Relaxed structures from a DFT study of these cases:
- MoO2Cl2 adsorbed on a full inhibitor layer of 1-hexyne (bound by BuCCH → C6H9* + ½ H2; 5.6 per nm²) on bare TiN(100)
- the reaction MoO2Cl2 → MoO2Cl* + Cl* at a full inhibitor layer of 1-hexyne (bound by BuCCH → C6H9* + ½ H2; 5.6 per nm²) on bare TiN(100)
- MoO2Cl2 adsorbed on a full inhibitor layer of 1-hexyne (bound by BuCCH → C6H9* + ½ H2; 5.6 per nm²), less one molecule per cell, on bare TiN(100)
- the reaction MoO2Cl2 → MoO2Cl2* (between the inhibitors) at a full inhibitor layer of 1-hexyne (bound by BuCCH → C6H9* + ½ H2; 5.6 per nm²), less one molecule per cell, on bare TiN(100)

They can include metastable forms and reference structures, such as a clean host or a free molecule. Learned potentials proposed many of the starting structures, and made any amorphous part.

A slab (C54Cl2H81MoN80O2Ti80), relaxed in r2SCAN+rVV10 with the first 80 atoms held:
300
Lattice="13.3585 0 0 0 13.3585 0 0 0 30" pbc="T T F"
N 0 0 6
N 6.679 0 6
Ti 4.676 0.668 6
Ti 11.355 0.668 6
N 2.672 1.336 6
N 9.351 1.336 6
Ti 0.668 2.004 6
Ti 7.347 2.004 6
N 5.343 2.672 6
N 12.023 2.672 6
Ti 3.34 3.34 6
Ti 10.019 3.34 6
N 1.336 4.008 6
N 8.015 4.008 6
Ti 6.011 4.676 6
Ti 12.691 4.676 6
N 4.008 5.343 6
N 10.687 5.343 6
Ti 2.004 6.011 6
Ti 8.683 6.011 6
N 0 6.679 6
N 6.679 6.679 6
Ti 4.676 7.347 6
Ti 11.355 7.347 6
N 2.672 8.015 6
N 9.351 8.015 6
Ti 0.668 8.683 6
Ti 7.347 8.683 6
N 5.343 9.351 6
N 12.023 9.351 6
Ti 3.34 10.019 6
Ti 10.019 10.019 6
N 1.336 10.687 6
N 8.015 10.687 6
Ti 6.011 11.355 6
Ti 12.691 11.355 6
N 4.008 12.023 6
N 10.687 12.023 6
Ti 2.004 12.691 6
Ti 8.683 12.691 6
Ti 0 0 8.112
Ti 6.679 0 8.112
N 4.676 0.668 8.112
N 11.355 0.668 8.112
Ti 2.672 1.336 8.112
Ti 9.351 1.336 8.112
N 0.668 2.004 8.112
N 7.347 2.004 8.112
Ti 5.343 2.672 8.112
Ti 12.023 2.672 8.112
N 3.34 3.34 8.112
N 10.019 3.34 8.112
Ti 1.336 4.008 8.112
Ti 8.015 4.008 8.112
N 6.011 4.676 8.112
N 12.691 4.676 8.112
Ti 4.008 5.343 8.112
Ti 10.687 5.343 8.112
N 2.004 6.011 8.112
N 8.683 6.011 8.112
Ti 0 6.679 8.112
Ti 6.679 6.679 8.112
N 4.676 7.347 8.112
N 11.355 7.347 8.112
Ti 2.672 8.015 8.112
Ti 9.351 8.015 8.112
N 0.668 8.683 8.112
N 7.347 8.683 8.112
Ti 5.343 9.351 8.112
Ti 12.023 9.351 8.112
N 3.34 10.019 8.112
N 10.019 10.019 8.112
Ti 1.336 10.687 8.112
Ti 8.015 10.687 8.112
N 6.011 11.355 8.112
N 12.691 11.355 8.112
Ti 4.008 12.023 8.112
Ti 10.687 12.023 8.112
N 2.004 12.691 8.112
N 8.683 12.691 8.112
N 6.681 0.001 10.243
Ti 4.683 0.674 10.229
Ti 11.354 0.671 10.228
N 2.674 1.338 10.239
N 9.348 1.337 10.247
Ti 0.668 2.002 10.222
Ti 7.343 2.004 10.23
N 5.344 2.677 10.249
N 12.021 2.669 10.237
Ti 3.338 3.333 10.227
Ti 10.014 3.336 10.222
N 1.339 4.014 10.247
N 8.014 4.009 10.242
Ti 6.012 4.68 10.231
Ti 12.685 4.663 10.22
N 4.01 5.342 10.249
N 10.687 5.352 10.249
Ti 2.021 6.036 10.231
Ti 8.683 6.012 10.227
N 0 6.675 10.239
Ti 4.66 7.353 10.233
Ti 11.36 7.38 10.232
N 9.349 8.017 10.244
Ti 0.665 8.679 10.244
Ti 7.346 8.688 10.233
N 5.347 9.352 10.245
Ti 3.349 9.987 10.235
Ti 10.037 10.014 10.234
Ti 12.662 11.334 10.238
Ti 6.011 11.361 10.229
N 4.007 12.02 10.248
N 10.682 12.024 10.246
Ti 2.009 12.707 10.219
Ti 8.685 12.692 10.234
N 13.354 13.352 10.247
N 6.675 6.684 10.253
N 2.667 8.017 10.28
N 12.028 9.351 10.282
N 1.336 10.689 10.266
N 8.021 10.688 10.254
Ti 13.35 0.023 12.245
Ti 1.34 3.984 12.242
Ti 10.67 5.332 12.244
Ti 4.024 12.038 12.247
N 4.684 0.675 12.312
N 11.346 0.67 12.301
Ti 9.349 1.349 12.252
N 0.679 2.004 12.306
N 7.338 1.997 12.309
Ti 5.339 2.678 12.257
N 3.329 3.322 12.302
N 10.03 3.343 12.304
N 12.675 4.64 12.28
N 6.033 4.677 12.301
N 2.018 5.989 12.318
N 8.675 6 12.309
Ti 6.684 6.682 12.255
N 4.673 7.337 12.326
N 11.343 7.341 12.305
N 0.667 8.68 12.346
N 7.351 8.692 12.306
N 3.359 10.034 12.311
N 10.018 10.02 12.331
Ti 8.011 10.696 12.256
N 6.013 11.357 12.308
N 12.679 11.376 12.31
N 2.005 12.703 12.281
N 8.678 12.703 12.31
Ti 13.348 6.649 12.4
Ti 1.353 10.74 12.352
Ti 6.681 0.019 12.525
Ti 2.67 1.333 12.518
Ti 12.018 2.693 12.505
Ti 8.006 4.024 12.504
Ti 4.006 5.34 12.51
Ti 2.714 8.007 12.507
Ti 9.348 8.016 12.501
Ti 5.362 9.378 12.524
Ti 11.994 9.37 12.544
Ti 10.674 12.054 12.535
C 13.29 6.469 14.422
O 2.337 8.065 14.367
O 12.366 9.193 14.384
C 12.125 2.486 14.539
C 8.135 3.783 14.531
C 4.194 5.004 14.523
C 9.268 7.86 14.532
C 2.712 1.072 14.557
C 5.39 9.24 14.552
C 10.638 12.007 14.57
C 6.674 13.181 14.561
Cl 1.409 10.939 14.741
Mo 0.621 8.446 14.885
C 4.478 4.339 15.518
C 2.817 0.457 15.617
C 12.342 1.838 15.56
C 8.425 3.169 15.554
C 5.12 8.689 15.617
C 6.702 12.607 15.647
C 13.321 6.6 15.694
C 9.106 7.458 15.679
C 10.919 11.525 15.666
H 5.366 2.645 16.322
H 13.193 0.156 16.421
H 9.412 1.579 16.447
H 3.812 7.427 16.579
H 3.521 12.116 16.566
C 12.569 1.009 16.722
C 8.767 2.418 16.741
C 4.783 3.511 16.664
H 11.277 9.796 16.724
H 7.32 10.949 16.721
C 4.707 8.014 16.826
C 2.938 13.012 16.817
H 12.418 5.172 16.932
H 8.177 6.099 16.927
C 11.411 10.876 16.861
H 12.498 11.03 16.894
C 6.746 11.87 16.892
H 11.608 0.573 17.025
H 1.396 4.541 16.99
C 13.149 5.986 17.017
C 8.868 6.95 17.01
H 7.856 1.962 17.146
H 3.843 3.1 17.053
H 5.472 7.284 17.123
H 5.732 11.539 17.148
H 1.946 12.634 17.099
Cl 0.927 8.931 17.175
H 10.401 3.64 17.428
H 6.503 4.57 17.412
H 1.91 6.172 17.38
H 9.799 6.54 17.423
H 7.411 8.451 17.545
H 0.844 2.082 17.63
C 1.12 5.436 17.558
H 4.582 0.691 17.743
H 12.762 6.727 17.722
H 3.649 9.686 17.664
C 9.461 3.244 17.829
C 5.539 4.22 17.795
H 8.373 12.939 17.814
C 13.21 1.717 17.918
C 3.578 0.354 18.018
C 8.292 7.98 17.991
C 4.395 8.957 17.993
H 8.839 4.111 18.079
H 4.978 5.109 18.103
H 9.026 8.776 18.144
C 7.355 12.634 18.074
H 6.788 0.197 18.247
H 12.614 2.599 18.176
H 9.763 10.995 18.25
C 10.805 11.322 18.196
H 10.786 12.415 18.236
H 3.005 1.254 18.266
H 5.298 9.518 18.262
H 6.334 2.43 18.678
H 11.765 8.731 18.694
H 10.341 1.558 18.827
H 0.509 13.246 18.827
H 2.998 7.617 18.904
C 5.739 3.296 18.99
C 1.033 5.13 19.047
H 4.189 11.882 18.956
C 13.309 0.784 19.119
C 9.722 2.425 19.084
H 2.605 3.646 19.055
H 7.15 6.571 19.126
H 7.851 10.833 19.126
H 0.21 4.429 19.228
C 3.872 8.202 19.207
C 3.646 12.794 19.23
H 4.768 2.895 19.296
C 7.93 7.317 19.314
H 12.649 11.052 19.258
C 7.371 11.793 19.342
H 12.304 0.434 19.384
C 11.594 10.785 19.391
H 8.772 2.018 19.452
H 3.149 5.265 19.488
H 4.63 7.483 19.544
H 2.634 12.466 19.495
C 2.328 4.553 19.597
H 0.777 6.051 19.583
C 11.477 9.279 19.594
H 6.343 11.551 19.635
H 8.8 6.756 19.682
H 11.338 3.662 19.838
H 7.396 4.344 19.924
H 10.454 8.996 19.852
H 6.597 8.862 20.049
H 2.689 9.81 20.036
H 1.616 1.755 20.108
H 5.318 0.424 20.193
C 10.393 3.234 20.185
C 6.403 3.969 20.182
H 9.125 12.705 20.227
C 0.602 1.424 20.335
C 3.486 9.131 20.349
H 11.259 11.298 20.299
C 4.308 0.087 20.436
C 7.459 8.285 20.389
H 12.129 8.941 20.402
H 9.758 4.065 20.502
H 5.809 4.819 20.531
C 8.09 12.478 20.495
H 0.038 2.299 20.668
H 2.243 4.297 20.656
H 8.244 8.996 20.657
H 4.336 9.742 20.667
H 7.606 0.063 20.758
H 3.743 0.96 20.772
H 6.516 3.276 21.018
H 10.606 2.622 21.064
H 0.658 0.725 21.171
H 3.132 8.574 21.219
H 7.166 7.755 21.298
H 4.38 12.752 21.276
H 8.103 11.851 21.389

A slab (C54Cl2H81MoN80O2Ti80), relaxed in r2SCAN+rVV10 with the first 80 atoms held:
300
Lattice="13.3585 0 0 0 13.3585 0 0 0 30" pbc="T T F"
N 0 0 6
N 6.679 0 6
Ti 4.676 0.668 6
Ti 11.355 0.668 6
N 2.672 1.336 6
N 9.351 1.336 6
Ti 0.668 2.004 6
Ti 7.347 2.004 6
N 5.343 2.672 6
N 12.023 2.672 6
Ti 3.34 3.34 6
Ti 10.019 3.34 6
N 1.336 4.008 6
N 8.015 4.008 6
Ti 6.011 4.676 6
Ti 12.691 4.676 6
N 4.008 5.343 6
N 10.687 5.343 6
Ti 2.004 6.011 6
Ti 8.683 6.011 6
N 0 6.679 6
N 6.679 6.679 6
Ti 4.676 7.347 6
Ti 11.355 7.347 6
N 2.672 8.015 6
N 9.351 8.015 6
Ti 0.668 8.683 6
Ti 7.347 8.683 6
N 5.343 9.351 6
N 12.023 9.351 6
Ti 3.34 10.019 6
Ti 10.019 10.019 6
N 1.336 10.687 6
N 8.015 10.687 6
Ti 6.011 11.355 6
Ti 12.691 11.355 6
N 4.008 12.023 6
N 10.687 12.023 6
Ti 2.004 12.691 6
Ti 8.683 12.691 6
Ti 0 0 8.112
Ti 6.679 0 8.112
N 4.676 0.668 8.112
N 11.355 0.668 8.112
Ti 2.672 1.336 8.112
Ti 9.351 1.336 8.112
N 0.668 2.004 8.112
N 7.347 2.004 8.112
Ti 5.343 2.672 8.112
Ti 12.023 2.672 8.112
N 3.34 3.34 8.112
N 10.019 3.34 8.112
Ti 1.336 4.008 8.112
Ti 8.015 4.008 8.112
N 6.011 4.676 8.112
N 12.691 4.676 8.112
Ti 4.008 5.343 8.112
Ti 10.687 5.343 8.112
N 2.004 6.011 8.112
N 8.683 6.011 8.112
Ti 0 6.679 8.112
Ti 6.679 6.679 8.112
N 4.676 7.347 8.112
N 11.355 7.347 8.112
Ti 2.672 8.015 8.112
Ti 9.351 8.015 8.112
N 0.668 8.683 8.112
N 7.347 8.683 8.112
Ti 5.343 9.351 8.112
Ti 12.023 9.351 8.112
N 3.34 10.019 8.112
N 10.019 10.019 8.112
Ti 1.336 10.687 8.112
Ti 8.015 10.687 8.112
N 6.011 11.355 8.112
N 12.691 11.355 8.112
Ti 4.008 12.023 8.112
Ti 10.687 12.023 8.112
N 2.004 12.691 8.112
N 8.683 12.691 8.112
N 6.681 0.001 10.243
Ti 4.682 0.674 10.228
Ti 11.353 0.672 10.227
N 2.674 1.338 10.239
N 9.348 1.337 10.246
Ti 0.668 2.002 10.221
Ti 7.343 2.004 10.23
N 5.343 2.677 10.248
N 12.021 2.669 10.237
Ti 3.338 3.333 10.227
Ti 10.014 3.337 10.222
N 1.339 4.015 10.247
N 8.014 4.009 10.242
Ti 6.012 4.68 10.23
Ti 12.685 4.663 10.22
N 4.009 5.342 10.25
N 10.687 5.352 10.248
Ti 2.021 6.037 10.231
Ti 8.683 6.012 10.227
N 0 6.675 10.239
Ti 4.66 7.353 10.232
Ti 11.359 7.38 10.231
N 9.349 8.017 10.244
Ti 0.665 8.679 10.243
Ti 7.345 8.688 10.232
N 5.347 9.352 10.246
Ti 3.35 9.987 10.234
Ti 10.037 10.014 10.234
Ti 12.661 11.334 10.237
Ti 6.011 11.361 10.229
N 4.007 12.02 10.248
N 10.682 12.025 10.246
Ti 2.009 12.708 10.219
Ti 8.685 12.692 10.233
N 13.354 13.352 10.247
N 6.675 6.684 10.252
N 2.667 8.017 10.279
N 12.028 9.352 10.281
N 1.336 10.69 10.266
N 8.021 10.689 10.253
Ti 13.35 0.023 12.245
Ti 1.34 3.984 12.241
Ti 10.671 5.332 12.244
Ti 4.023 12.038 12.247
N 4.684 0.675 12.313
N 11.346 0.67 12.3
Ti 9.349 1.349 12.252
N 0.678 2.005 12.307
N 7.338 1.998 12.309
Ti 5.339 2.678 12.257
N 3.329 3.322 12.302
N 10.03 3.343 12.304
N 12.675 4.641 12.279
N 6.033 4.677 12.3
N 2.017 5.99 12.317
N 8.675 6.001 12.309
Ti 6.684 6.682 12.254
N 4.673 7.337 12.326
N 11.344 7.341 12.305
N 0.668 8.68 12.344
N 7.351 8.692 12.306
N 3.357 10.034 12.311
N 10.017 10.02 12.33
Ti 8.011 10.696 12.255
N 6.012 11.357 12.308
N 12.68 11.376 12.31
N 2.004 12.703 12.282
N 8.678 12.703 12.311
Ti 13.349 6.65 12.401
Ti 1.352 10.739 12.352
Ti 6.681 0.019 12.523
Ti 2.67 1.333 12.517
Ti 12.018 2.694 12.504
Ti 8.006 4.024 12.502
Ti 4.006 5.34 12.509
Ti 2.713 8.007 12.509
Ti 9.348 8.016 12.5
Ti 5.362 9.378 12.523
Ti 11.993 9.37 12.541
Ti 10.674 12.054 12.535
C 13.289 6.471 14.424
O 2.335 8.068 14.368
O 12.366 9.194 14.384
C 12.12 2.486 14.538
C 8.131 3.788 14.53
C 4.194 5.007 14.523
C 9.274 7.861 14.531
C 2.707 1.076 14.556
C 5.389 9.241 14.552
C 10.639 12.008 14.569
C 6.669 13.183 14.559
Cl 1.407 10.934 14.743
Mo 0.619 8.447 14.89
C 4.48 4.347 15.52
C 2.803 0.466 15.619
C 12.329 1.84 15.561
C 8.419 3.181 15.558
C 5.115 8.693 15.617
C 6.684 12.615 15.648
C 13.317 6.603 15.696
C 9.118 7.468 15.682
C 10.917 11.525 15.665
H 5.376 2.658 16.326
H 13.17 0.157 16.427
H 9.41 1.596 16.452
H 3.8 7.437 16.576
H 3.491 12.124 16.578
C 12.549 1.013 16.726
C 8.762 2.433 16.746
C 4.787 3.521 16.668
H 11.266 9.796 16.726
H 7.277 10.956 16.734
C 4.696 8.021 16.825
C 2.915 13.026 16.824
H 12.416 5.173 16.93
H 8.216 6.101 16.939
C 11.401 10.876 16.863
H 12.488 11.027 16.905
C 6.716 11.887 16.898
H 11.586 0.582 17.028
H 1.395 4.544 16.994
C 13.146 5.987 17.018
C 8.887 6.968 17.017
H 3.848 3.104 17.053
H 5.458 7.288 17.124
H 1.92 12.657 17.106
H 7.852 1.975 17.151
Cl 0.921 8.934 17.178
H 5.698 11.571 17.156
H 10.39 3.662 17.432
H 6.499 4.588 17.422
H 1.906 6.176 17.386
H 9.827 6.582 17.436
H 7.392 8.435 17.538
H 0.827 2.082 17.634
C 1.116 5.44 17.562
H 4.566 0.696 17.746
H 12.757 6.728 17.723
H 3.64 9.695 17.662
C 9.452 3.263 17.834
C 5.535 4.233 17.802
H 8.354 12.948 17.807
C 13.192 1.721 17.922
C 3.559 0.368 18.022
C 8.287 7.992 17.988
C 4.386 8.965 17.992
H 8.826 4.128 18.081
H 4.968 5.118 18.108
H 9 8.809 18.129
C 7.335 12.651 18.073
H 6.775 0.219 18.243
H 12.599 2.606 18.177
H 9.741 10.997 18.238
C 10.784 11.323 18.194
H 10.765 12.416 18.23
H 2.993 1.275 18.265
H 5.289 9.527 18.258
H 6.334 2.445 18.687
H 11.783 8.743 18.699
H 10.336 1.582 18.837
H 0.484 13.25 18.834
H 2.988 7.628 18.907
C 5.734 3.31 18.997
H 4.156 11.897 18.969
C 13.286 0.791 19.124
C 9.715 2.45 19.092
H 2.602 3.65 19.058
C 1.027 5.132 19.05
H 7.183 6.569 19.141
H 7.828 10.856 19.135
H 0.204 4.432 19.23
C 3.864 8.213 19.207
C 3.62 12.814 19.239
H 4.763 2.905 19.299
C 7.947 7.335 19.319
H 12.615 11.073 19.282
C 7.351 11.818 19.346
H 12.281 0.444 19.389
C 11.562 10.792 19.397
H 8.767 2.041 19.461
H 3.142 5.269 19.498
H 4.621 7.494 19.544
H 2.606 12.495 19.505
C 2.322 4.556 19.603
H 0.77 6.053 19.587
C 11.463 9.283 19.592
H 6.323 11.58 19.642
H 8.831 6.798 19.687
H 11.327 3.695 19.838
H 10.438 8.983 19.824
H 7.385 4.359 19.94
H 6.581 8.856 20.046
H 2.683 9.823 20.034
H 1.594 1.763 20.111
H 5.299 0.438 20.196
C 10.384 3.265 20.188
C 6.391 3.985 20.191
H 9.108 12.73 20.224
C 0.58 1.431 20.339
C 3.48 9.144 20.348
H 11.205 11.296 20.302
C 4.286 0.109 20.441
C 7.457 8.301 20.387
H 12.099 8.953 20.416
H 9.746 4.095 20.502
H 5.795 4.835 20.535
C 8.073 12.507 20.494
H 8.228 9.032 20.646
H 0.016 2.306 20.673
H 2.234 4.295 20.66
H 4.331 9.756 20.663
H 7.591 0.096 20.752
H 3.728 0.987 20.773
H 6.498 3.293 21.03
H 10.6 2.659 21.069
H 0.639 0.732 21.176
H 3.127 8.59 21.219
H 7.181 7.773 21.302
H 4.355 12.777 21.285
H 8.085 11.886 21.392
